Relaxed surfaces of Ti3GaC2 (P63/mmc)

Miller indices refer to the conventional cell with roughly a = 3.1 Å, c = 18.2 Å. A slab's termination, or an adsorbate's site, needn't be the most stable one. Unless it was free, the lattice is the bulk crystal's, which may come from another functional.

A (0001) slab (4 C, 2 Ga and 6 Ti atoms), relaxed in r2SCAN with the first 5 atoms held:
12
Lattice="3.0784 0 0 -1.5392 2.6659 0 0 0 30.7513" pbc="T T F"
Ti 0 1.777 12.078
Ga 0 0 14.277
Ti 0 1.777 16.475
C 1.539 0.889 17.546
Ti 0 0 18.839
Ti 1.539 0.889 7.385
C 0 1.777 8.398
Ti 0 0 9.729
C 1.539 0.889 11.009
C 0 1.777 20.123
Ti 1.539 0.889 21.207
Ga 0 0 23.362

A (10-10) slab (16 C, 8 Ga and 24 Ti atoms), relaxed in r2SCAN:
48
Lattice="3.0784 0 0 0 18.2495 0 0 0 28.0297" pbc="T T F"
Ga 0 4.562 7.713
Ti 1.539 2.36 8.384
Ti 1.539 6.764 8.384
C 0 1.268 9.127
C 0 7.857 9.127
Ti 1.539 0.06 10.146
Ga 1.539 4.562 10.062
Ti 1.539 9.065 10.146
C 0 10.4 10.862
C 0 16.974 10.862
Ti 0 2.42 10.954
Ti 0 6.705 10.954
Ti 1.539 11.449 11.749
Ti 1.539 15.925 11.749
C 1.539 1.306 11.824
C 1.539 7.818 11.824
Ti 0 0.022 12.706
Ti 0 9.103 12.706
Ga 0 13.687 12.669
Ga 0 4.562 12.837
C 1.539 10.41 13.547
C 1.539 16.964 13.547
Ti 1.539 2.367 13.618
Ti 1.539 6.758 13.618
Ti 0 11.491 14.412
Ti 0 15.883 14.412
C 0 1.285 14.483
C 0 7.84 14.483
Ga 1.539 13.687 15.193
Ti 1.539 9.146 15.324
Ti 1.539 18.228 15.324
Ga 1.539 4.562 15.36
C 0 10.431 16.205
C 0 16.943 16.205
Ti 0 2.324 16.28
Ti 0 6.8 16.28
Ti 1.539 11.545 17.076
Ti 1.539 15.83 17.076
C 1.539 1.276 17.168
C 1.539 7.849 17.168
Ti 0 9.185 17.884
Ti 0 18.189 17.884
Ga 0 13.687 17.968
C 1.539 10.392 18.903
C 1.539 16.982 18.903
Ti 0 11.485 19.646
Ti 0 15.889 19.646
Ga 1.539 13.687 20.317

A (10-11) slab (16 C, 8 Ga and 24 Ti atoms), relaxed in r2SCAN with the first 21 atoms held:
48
Lattice="3.0784 0 0 1.5392 18.4432 0 0 0 28.0117" pbc="T T F"
C 3.078 9.795 11.714
Ti 1.539 17.672 11.966
C 1.539 7.107 12.219
Ga 3.078 3.744 12.626
Ti 1.539 10.726 12.748
C 3.078 16.264 12.659
Ti 1.539 1.44 13.187
Ti 3.078 8.258 13.285
Ti 1.539 15.076 13.383
Ti 1.539 5.79 13.823
C 3.078 0.252 13.912
Ga 3.078 12.773 13.945
C 1.539 9.41 14.352
Ti 3.078 17.287 14.604
C 3.078 6.721 14.857
Ga 1.539 3.358 15.264
C 1.539 15.879 15.297
Ti 3.078 10.341 15.386
Ti 3.078 1.055 15.825
Ti 1.539 7.873 15.923
Ti 3.078 14.691 16.021
Ga 3.078 4.47 7.713
Ti 1.539 2.171 8.035
C 3.078 0.966 8.592
Ti 1.539 6.584 8.678
Ti 3.078 18.073 9.436
C 3.078 7.569 9.56
Ga 1.539 4.126 10.024
C 1.539 16.646 9.98
Ti 3.078 1.85 10.559
Ti 3.078 15.495 10.725
Ti 1.539 8.61 10.769
Ti 3.078 6.151 11.182
C 1.539 0.625 11.275
Ga 1.539 13.194 11.49
Ti 3.078 5.423 16.489
Ga 1.539 12.381 16.631
C 3.078 18.33 16.581
C 3.078 9.005 16.97
Ti 1.539 16.907 17.128
C 1.539 6.322 17.532
Ti 1.539 9.986 18.007
C 3.078 15.556 17.983
Ti 3.078 7.531 18.451
Ti 1.539 14.356 18.552
Ga 3.078 12.111 19.125
C 1.539 8.572 19.689
Ti 3.078 9.626 20.376

A (20-21) slab (32 C, 16 Ga and 48 Ti atoms), relaxed in r2SCAN with the first 52 atoms held:
96
Lattice="3.0784 0 0 1.5392 36.5962 0 0 0 28.9421" pbc="T T F"
Ti 1.539 27.107 11.671
C 3.078 16.652 11.798
C 1.539 7.487 12.02
Ga 1.539 31.658 12.003
Ti 3.078 20.3 12.064
Ti 1.539 11.135 12.286
Ti 1.539 36.208 12.335
Ti 3.078 24.685 12.385
Ti 1.539 15.519 12.606
Ga 3.078 4.162 12.668
C 3.078 28.332 12.651
C 1.539 19.167 12.873
Ti 3.078 8.712 13
C 3.078 34.853 13.127
Ga 3.078 13.262 13.332
C 1.539 25.688 13.349
Ti 1.539 1.905 13.394
Ti 1.539 29.336 13.615
Ti 1.539 6.289 13.714
Ti 3.078 17.813 13.665
Ti 1.539 33.72 13.936
C 1.539 9.937 13.981
Ga 3.078 22.363 13.997
C 3.078 0.772 14.202
Ti 3.078 26.913 14.33
C 1.539 16.458 14.457
C 3.078 7.293 14.678
Ti 1.539 20.106 14.723
Ga 3.078 31.463 14.662
Ti 3.078 10.941 14.945
Ti 1.539 24.49 15.044
Ti 3.078 36.014 14.994
Ga 1.539 3.968 15.327
Ti 3.078 15.325 15.265
C 1.539 28.138 15.31
C 3.078 18.973 15.532
Ti 1.539 8.518 15.659
C 1.539 34.659 15.786
Ga 1.539 13.068 15.991
C 3.078 25.494 16.008
Ti 3.078 1.711 16.053
Ti 1.539 17.618 16.324
Ti 3.078 29.142 16.274
Ti 3.078 6.095 16.373
C 3.078 9.743 16.639
Ti 3.078 33.526 16.595
Ga 1.539 22.169 16.656
C 1.539 0.578 16.861
Ti 1.539 26.719 16.988
C 3.078 16.264 17.116
C 1.539 7.098 17.337
Ga 1.539 31.269 17.321
Ga 3.078 4.537 7.71
Ti 1.539 2.271 8.199
Ti 1.539 6.709 8.525
C 3.078 1.112 8.845
Ga 3.078 22.706 9.046
C 3.078 7.76 9.335
Ti 1.539 20.44 9.53
Ti 1.539 24.875 9.837
Ti 3.078 36.433 9.78
Ga 1.539 4.359 10.041
C 3.078 19.28 10.173
C 1.539 35.052 10.423
Ti 1.539 8.884 10.46
C 3.078 25.963 10.616
Ti 3.078 2.128 10.745
Ti 3.078 6.459 11.055
Ti 1.539 18.011 11.129
Ti 3.078 33.95 11.241
C 3.078 10.156 11.3
Ga 1.539 22.55 11.381
C 1.539 0.957 11.544
Ti 3.078 19.886 17.404
Ti 1.539 35.81 17.533
Ti 1.539 10.776 17.602
Ti 3.078 24.318 17.732
Ti 1.539 15.1 17.917
C 3.078 27.923 17.95
Ti 3.078 8.355 18.195
C 1.539 18.782 18.23
C 3.078 34.528 18.488
Ga 3.078 12.873 18.621
C 1.539 25.29 18.705
Ti 3.078 17.4 18.871
Ti 1.539 28.981 18.906
Ti 1.539 33.37 19.138
C 1.539 9.475 19.323
Ti 3.078 26.564 19.535
C 1.539 16.124 19.814
Ga 3.078 31.175 19.849
Ti 3.078 10.525 20.133
Ti 3.078 14.966 20.461
C 1.539 27.696 20.69
Ga 1.539 12.697 20.952
Ti 3.078 28.798 21.297

A (0001) slab (16 C, 8 Ga and 24 Ti atoms), relaxed in r2SCAN:
48
Lattice="3.0784 0 0 0 10.6638 0 0 0 32.9495" pbc="T T F"
Ga 1.539 7.498 7.398
Ga 0 9.599 7.396
Ti 0 1.841 9.537
Ti 1.539 4.553 9.551
Ti 0 7.2 9.588
Ti 1.539 9.816 9.59
C 1.539 0.97 10.569
C 0 3.635 10.554
C 1.539 6.281 10.642
C 0 8.944 10.669
Ti 0 0.07 11.918
Ti 1.539 2.739 11.898
Ti 0 5.402 11.918
Ti 1.539 8.065 11.94
C 0 1.85 13.184
C 1.539 4.509 13.201
C 0 7.175 13.226
C 1.539 9.85 13.213
Ti 1.539 0.968 14.263
Ti 0 3.62 14.265
Ti 1.539 6.282 14.282
Ti 0 8.96 14.284
Ga 0 0.072 16.469
Ga 1.539 2.733 16.468
Ga 0 5.404 16.481
Ga 1.539 8.065 16.482
Ti 1.539 0.95 18.667
Ti 0 3.628 18.665
Ti 1.539 6.3 18.687
Ti 0 8.952 18.684
C 0 1.844 19.724
C 1.539 4.518 19.737
C 1.539 9.841 19.749
C 0 7.182 19.765
Ti 0 0.07 21.031
Ti 1.539 2.733 21.009
Ti 0 5.402 21.032
Ti 1.539 8.071 21.051
C 1.539 0.949 22.307
C 0 3.612 22.28
C 1.539 6.302 22.38
C 0 8.967 22.396
Ti 0 1.868 23.361
Ti 1.539 4.484 23.359
Ti 0 7.173 23.413
Ti 1.539 9.885 23.399
Ga 1.539 2.166 25.552
Ga 0 4.267 25.553
